Relaxed point defects in TiAs2O7 (C2/c)

Each is one defect in a periodic cell, named by the atoms that it adds and removes. Nearby atoms may have rearranged, and its site needn't be the most stable one. Unless it was free, the lattice is the bulk crystal's, which may come from another functional.

One O vacancy (As16O55Ti8), relaxed in r2SCAN:
79
Lattice="-4.581 0 -9.1997 6.9029 -7.9736 0.0299 -18.3868 0 -9.2594" pbc="T T T"
Ti -19.499 -3.965 -18.424
O -15.511 -6.649 -17.104
O -18.956 -2.701 -17.08
O -13.212 -7.726 -16.139
O -16.656 -3.781 -16.09
As -14.671 -6.883 -15.671
As -18.072 -2.924 -15.666
O -10.899 -6.673 -15.157
O -14.381 -2.727 -15.2
O -14.21 -5.407 -15.072
O -17.686 -1.429 -15.022
O -8.495 -7.882 -14.495
O -11.937 -3.909 -14.537
Ti -13.819 -3.893 -13.895
Ti -17.235 -0.007 -13.844
O -15.622 -4.049 -13.141
O -19.082 -0.072 -13.122
O -9.904 -6.527 -12.583
O -13.353 -2.514 -12.638
O -13.251 -5.266 -12.509
O -16.67 -1.275 -12.491
As -9.468 -5.048 -11.965
As -12.889 -1.059 -11.978
O -10.923 -4.22 -11.481
O -14.351 -0.212 -11.523
As -5.384 -5.166 -11.12
As -12.415 -5.063 -11.094
As -15.814 -1.054 -11.068
As -8.93 -1.099 -11.02
O -12.051 -1.328 -10.558
O -8.631 -5.235 -10.506
O -5.013 -6.594 -10.415
O -11.953 -6.531 -10.433
O -15.362 -2.526 -10.433
O -8.546 -2.587 -10.338
O -6.088 -4.087 -9.996
O -16.555 -0.052 -9.966
O -13.097 -4.071 -9.937
O -9.652 -0.109 -9.903
Ti -7.765 -4.012 -9.32
Ti -11.497 -7.95 -9.241
Ti -11.478 -0.128 -9.139
O -6.446 -7.899 -8.495
O -2.973 -3.898 -8.483
O 0.478 -7.898 -8.442
O -7.612 -5.419 -8.045
O -0.712 -5.426 -7.965
O -11.102 -1.503 -8.005
O -4.147 -1.417 -7.999
O -7.517 -2.738 -7.886
O -4.038 -6.712 -7.848
As -10.525 -3.1 -7.556
As -7.162 -6.901 -7.382
As -3.708 -2.898 -7.38
As -0.254 -6.896 -7.333
O -5.183 -3.739 -6.953
O -1.714 -7.735 -6.862
As -6.641 -2.914 -6.453
As -3.185 -6.899 -6.423
O 0.602 -6.686 -5.908
O -2.886 -2.692 -5.935
O -2.752 -5.413 -5.805
O -6.192 -1.437 -5.833
O 2.996 -7.901 -5.311
O -0.487 -3.879 -5.29
Ti -2.3 -3.97 -4.619
Ti -5.732 -0.007 -4.608
O -4.137 -4.056 -3.862
O -7.557 -0.064 -3.882
O 1.647 -6.555 -3.38
O -1.891 -2.553 -3.367
O -1.754 -5.302 -3.277
O -5.174 -1.31 -3.261
As 2.105 -5.075 -2.761
As -1.412 -1.08 -2.755
O 0.61 -4.26 -2.346
O -2.878 -0.268 -2.253
O 2.916 -5.269 -1.317
O -0.557 -1.297 -1.33
